Relaxed structures from a DFT study of La in place of Hf paired with a vacancy of O at the 180° domain wall on (100) in polar orthorhombic (Pca21) HfO2

They can include metastable forms and reference structures, such as a clean host or a free molecule. Learned potentials proposed many of the starting structures, and made any amorphous part.

The defect with the wall at one place (Hf63LaO127, charge +1), relaxed in r2SCAN+rVV10:
191
Lattice="5.0433 5.0175 0 -5.0433 5.0175 0 0.0001 -0.3324 41.897" pbc="T T T"
O -1.284 3.846 0.116
O 3.759 3.846 0.116
O -3.842 6.039 0.488
O 1.201 6.039 0.488
Hf -0.204 2.381 1.147
Hf -0.204 7.398 1.147
Hf -2.685 4.704 1.478
Hf 2.358 4.704 1.478
O -1.021 5.79 2.094
O 4.022 5.79 2.094
O 1.082 3.345 2.494
O 1.082 8.362 2.494
O -1.444 3.368 2.722
O -1.444 8.385 2.722
O -3.467 5.729 3.195
O 1.576 5.729 3.195
Hf -0.193 4.731 3.758
Hf -0.193 9.748 3.758
Hf 2.342 2.367 4.089
Hf 2.342 7.385 4.089
O -0.901 1.388 4.651
O -0.901 6.405 4.651
O 1.086 3.744 5.127
O 1.086 8.762 5.127
O -1.437 3.75 5.325
O 3.606 3.75 5.325
O -3.407 6.408 5.841
O 1.637 6.408 5.841
Hf -0.176 2.388 6.37
Hf -0.176 7.406 6.371
Hf -2.691 4.721 6.702
Hf 2.352 4.72 6.702
O -0.87 5.706 7.241
O 4.173 5.706 7.242
O 1.097 3.356 7.758
O 1.097 8.373 7.758
O -1.425 3.352 7.935
O -1.425 8.369 7.935
O -3.382 5.707 8.468
O 1.661 5.706 8.467
Hf -0.164 4.724 8.977
Hf -0.164 9.742 8.977
Hf 2.36 2.389 9.315
Hf 2.36 7.406 9.315
O -0.853 6.426 9.849
O -0.853 1.408 9.851
O 1.104 3.758 10.377
O 1.104 8.775 10.378
O -1.417 3.761 10.545
O 3.626 3.762 10.545
O -3.368 6.428 11.087
O 1.675 6.429 11.087
Hf -0.155 2.391 11.586
Hf -0.156 7.408 11.584
Hf -2.675 4.723 11.923
Hf 2.367 4.724 11.924
O -0.843 5.705 12.459
O 4.2 5.708 12.464
O 1.11 3.357 12.994
O 1.11 8.374 12.995
O -1.41 3.353 13.159
O -1.411 8.371 13.156
O -3.358 5.703 13.703
O 1.685 5.703 13.704
Hf -0.15 4.73 14.195
Hf -0.148 9.742 14.193
Hf 2.375 2.393 14.53
Hf 2.371 7.414 14.533
O -0.836 1.405 15.084
O -0.832 6.439 15.065
O 1.115 3.761 15.609
O 1.115 8.781 15.612
O -1.409 3.76 15.769
O 3.641 3.769 15.772
O -3.357 6.433 16.318
O 1.695 6.439 16.317
Hf -0.144 2.391 16.796
Hf -0.139 7.409 16.808
Hf -2.668 4.73 17.148
Hf 2.378 4.726 17.133
O -0.809 5.677 17.635
O -0.852 0.711 17.722
O 1.124 3.363 18.223
O 1.12 8.384 18.236
O -1.391 3.35 18.389
O -1.405 8.369 18.378
O -3.352 5.719 18.938
O 1.699 5.709 18.924
Hf -0.137 4.72 19.382
Hf 4.896 4.731 19.42
Hf 2.363 2.427 19.752
Hf 2.423 7.389 19.752
O -0.9 6.388 20.174
O -0.667 1.479 20.363
O 1.117 8.752 20.827
O 1.097 3.822 20.91
O 3.613 3.886 20.995
O -1.393 3.837 21.055
O 1.939 6.401 21.495
O -3.211 6.507 21.616
Hf -0.108 2.482 22.094
La -0.181 7.122 22.191
Hf -2.854 4.639 22.305
Hf 2.456 4.716 22.443
O -1.077 1.024 23.244
O 1.151 8.457 23.529
O 1.147 3.388 23.58
O -1.335 3.757 23.599
O 3.635 3.442 23.814
O -3.539 5.799 24.007
O 1.221 5.904 23.964
Hf -2.444 2.315 24.734
Hf 2.443 2.271 24.982
Hf 0.008 9.7 24.954
Hf 0.131 4.609 25.098
O -1.438 5.773 25.566
O 3.402 5.726 25.684
O 1.364 8.348 26.051
O 1.353 3.364 26.231
O -1.156 3.306 26.262
O -1.138 8.413 26.369
O 0.963 0.803 26.595
O 0.91 5.725 26.742
Hf -2.401 4.682 27.318
Hf 2.672 4.725 27.419
Hf 0.127 2.353 27.744
Hf 0.121 7.362 27.666
O -1.7 6.381 28.167
O 3.404 6.391 28.246
O -3.657 3.743 28.669
O 1.384 3.734 28.761
O -1.133 3.739 28.885
O 3.916 3.706 28.942
O 0.859 1.339 29.382
O 0.847 6.39 29.399
Hf -2.39 2.377 29.984
Hf -2.38 7.378 29.986
Hf -4.918 4.695 30.323
Hf 0.14 4.705 30.319
O -1.68 5.682 30.807
O 3.357 5.694 30.816
O 1.394 3.32 31.347
O 1.389 8.352 31.331
O -1.128 3.337 31.513
O -1.128 8.357 31.533
O 0.841 0.676 32.028
O 0.841 5.691 32.031
Hf -2.381 4.704 32.593
Hf 2.661 4.702 32.599
Hf 0.14 2.365 32.932
Hf 0.138 7.38 32.936
O -1.682 6.399 33.427
O 3.363 6.401 33.429
O -3.645 3.739 33.951
O 1.398 3.741 33.96
O -1.123 3.734 34.136
O 3.921 3.73 34.144
O 0.85 1.379 34.645
O 0.849 6.398 34.648
Hf -2.376 2.373 35.209
Hf 2.666 2.372 35.213
Hf -4.895 4.705 35.541
Hf 0.148 4.704 35.542
O -1.663 5.7 36.052
O 3.381 5.701 36.053
O -3.635 3.34 36.568
O 1.408 3.339 36.571
O -1.114 3.349 36.769
O -1.114 8.367 36.772
O 0.876 0.69 37.239
O 0.876 5.707 37.24
Hf -2.37 4.723 37.824
Hf 2.674 4.724 37.825
Hf 0.164 2.359 38.156
Hf 0.164 7.376 38.155
O -1.605 1.364 38.698
O -1.605 6.381 38.697
O -3.628 3.725 39.174
O 1.415 3.725 39.175
O -1.111 3.746 39.404
O 3.932 3.745 39.404
O 0.996 1.299 39.797
O 0.996 6.316 39.797
Hf -2.389 2.39 40.436
Hf 2.655 2.39 40.436
Hf -4.869 4.712 40.768
Hf 0.175 4.712 40.768
O -1.227 1.057 41.403
O -1.227 6.074 41.403
O 1.256 3.246 41.782
O 1.256 8.263 41.782

The defect with the wall at one place (Hf63LaO127, charge +1), relaxed in r2SCAN+rVV10:
191
Lattice="5.0433 5.0175 0 -5.0433 5.0175 0 0.0001 -0.3324 41.897" pbc="T T T"
O -1.282 3.876 0.122
O 3.761 3.876 0.122
O -3.84 6.074 0.486
O 1.204 6.074 0.486
Hf -0.195 2.422 1.154
Hf -0.195 7.44 1.154
Hf -2.68 4.75 1.48
Hf 2.364 4.75 1.48
O -1.021 5.838 2.095
O 4.022 5.838 2.095
O 1.083 3.401 2.497
O 1.083 8.419 2.497
O -1.441 3.421 2.727
O -1.441 8.438 2.727
O -3.466 5.79 3.192
O 1.577 5.79 3.192
Hf -0.196 4.795 3.762
Hf 4.847 4.795 3.762
Hf 2.338 2.431 4.092
Hf 2.338 7.449 4.092
O -0.903 1.457 4.651
O -0.903 6.475 4.651
O 1.083 3.817 5.128
O 1.083 8.835 5.128
O -1.443 3.823 5.326
O 3.6 3.823 5.326
O -3.415 6.484 5.841
O 1.628 6.484 5.841
Hf -0.182 2.47 6.372
Hf -0.182 7.487 6.372
Hf -2.698 4.799 6.704
Hf 2.345 4.799 6.704
O -0.882 5.792 7.239
O 4.161 5.792 7.24
O 1.085 3.445 7.759
O 1.085 8.463 7.759
O -1.434 3.441 7.935
O -1.434 8.459 7.935
O -3.392 5.8 8.465
O 1.652 5.8 8.465
Hf -0.179 4.825 8.977
Hf 4.865 4.825 8.978
Hf 2.344 2.486 9.315
Hf 2.344 7.503 9.315
O -0.866 1.512 9.847
O -0.866 6.529 9.847
O -3.954 3.865 10.376
O 1.089 3.865 10.376
O -1.435 3.869 10.542
O 3.608 3.87 10.541
O -3.388 6.539 11.085
O 1.655 6.54 11.084
Hf -0.174 2.508 11.585
Hf -0.174 7.525 11.583
Hf -2.695 4.836 11.921
Hf 2.347 4.837 11.922
O -0.867 0.81 12.457
O -0.866 5.825 12.454
O 1.086 3.481 12.992
O 1.086 8.498 12.993
O -1.432 3.477 13.155
O -1.433 8.494 13.151
O -3.38 5.83 13.698
O 1.664 5.83 13.699
Hf -0.177 4.864 14.192
Hf 4.868 4.859 14.189
Hf 2.346 2.525 14.527
Hf 2.344 7.545 14.53
O -0.859 1.547 15.073
O -0.858 6.575 15.06
O -3.956 3.906 15.608
O 1.087 3.902 15.603
O -1.439 3.903 15.764
O 3.609 3.912 15.759
O 1.658 1.563 16.315
O 1.664 6.585 16.314
Hf -0.174 2.54 16.793
Hf -0.172 7.561 16.799
Hf -2.7 4.875 17.143
Hf 2.347 4.871 17.126
O -0.846 5.838 17.637
O -0.88 0.852 17.694
O 1.087 3.52 18.216
O 1.079 8.541 18.234
O -1.433 3.513 18.382
O 3.604 3.501 18.36
O -3.377 5.866 18.936
O 1.671 5.87 18.924
Hf -0.177 4.889 19.378
Hf 4.852 4.898 19.41
Hf -2.675 2.546 19.745
Hf 2.335 2.582 19.741
O -0.911 6.559 20.2
O -0.718 1.674 20.292
O -3.985 3.914 20.84
O 1.062 3.986 20.883
O 3.567 4.029 20.947
O -1.447 4.028 21.059
O 1.909 6.621 21.521
O 1.789 1.661 21.612
Hf -0.16 2.649 22.051
La -0.245 7.337 22.226
Hf -2.907 4.82 22.31
Hf 2.42 4.9 22.391
O -0.848 0.982 22.995
O 1.064 3.573 23.538
O -1.419 3.935 23.622
O 1.084 8.648 23.579
O 3.537 3.747 23.81
O 1.392 6.047 23.999
O -3.367 5.971 24.093
Hf -0.137 0.01 24.771
Hf -0.078 4.877 24.902
Hf -2.743 2.62 25.033
Hf 2.317 2.58 25.058
O -0.94 6.627 25.409
O -0.985 1.67 25.572
O -3.931 3.94 26.106
O 1.124 3.92 26.169
O -1.416 3.988 26.361
O 3.646 3.988 26.376
O 1.455 6.488 26.611
O 1.417 1.471 26.667
Hf -0.171 2.609 27.406
Hf -0.14 7.652 27.358
Hf -2.744 4.947 27.7
Hf 2.33 4.937 27.725
O -1.365 6.346 28.241
O -1.36 1.311 28.317
O 1.232 3.48 28.719
O 1.222 8.495 28.695
O -1.276 3.761 28.955
O 3.774 3.758 28.956
O -3.768 5.958 29.283
O 1.263 5.966 29.268
Hf -2.366 2.307 29.999
Hf -2.355 7.322 29.988
Hf 0.14 4.625 30.323
Hf 0.13 9.65 30.323
O -1.525 5.72 30.884
O 3.508 5.719 30.897
O 1.417 3.275 31.317
O 1.41 8.301 31.313
O -1.107 3.307 31.552
O -1.106 8.325 31.552
O -4.119 5.677 31.994
O 0.929 5.678 31.989
Hf -2.348 4.679 32.604
Hf 2.697 4.675 32.608
Hf 0.164 2.311 32.936
Hf 0.164 7.328 32.934
O -1.632 6.352 33.463
O 3.413 6.351 33.467
O -3.624 3.7 33.938
O 1.417 3.701 33.942
O -1.099 3.697 34.154
O 3.945 3.694 34.156
O 0.892 1.337 34.638
O 0.891 6.355 34.637
Hf -2.357 2.353 35.221
Hf -2.357 7.371 35.222
Hf -4.881 4.684 35.546
Hf 0.163 4.684 35.546
O -1.634 5.69 36.068
O 3.409 5.69 36.069
O -3.623 3.33 36.566
O 1.42 3.33 36.567
O -1.104 3.339 36.781
O -1.104 8.357 36.781
O 0.893 0.686 37.24
O 0.893 5.704 37.239
Hf -2.357 4.722 37.833
Hf 2.687 4.722 37.833
Hf 0.174 2.353 38.16
Hf 0.174 7.37 38.16
O -1.594 1.361 38.709
O -1.594 6.379 38.709
O -3.625 3.729 39.173
O 1.418 3.73 39.173
O -1.105 3.749 39.41
O 3.938 3.749 39.41
O 1.007 1.306 39.799
O 1.007 6.324 39.799
Hf -2.387 2.406 40.444
Hf 2.657 2.406 40.444
Hf -4.87 4.733 40.77
Hf 0.173 4.733 40.77
O -1.219 1.083 41.411
O -1.219 6.101 41.411
O 1.26 3.277 41.783
O 1.26 8.294 41.783
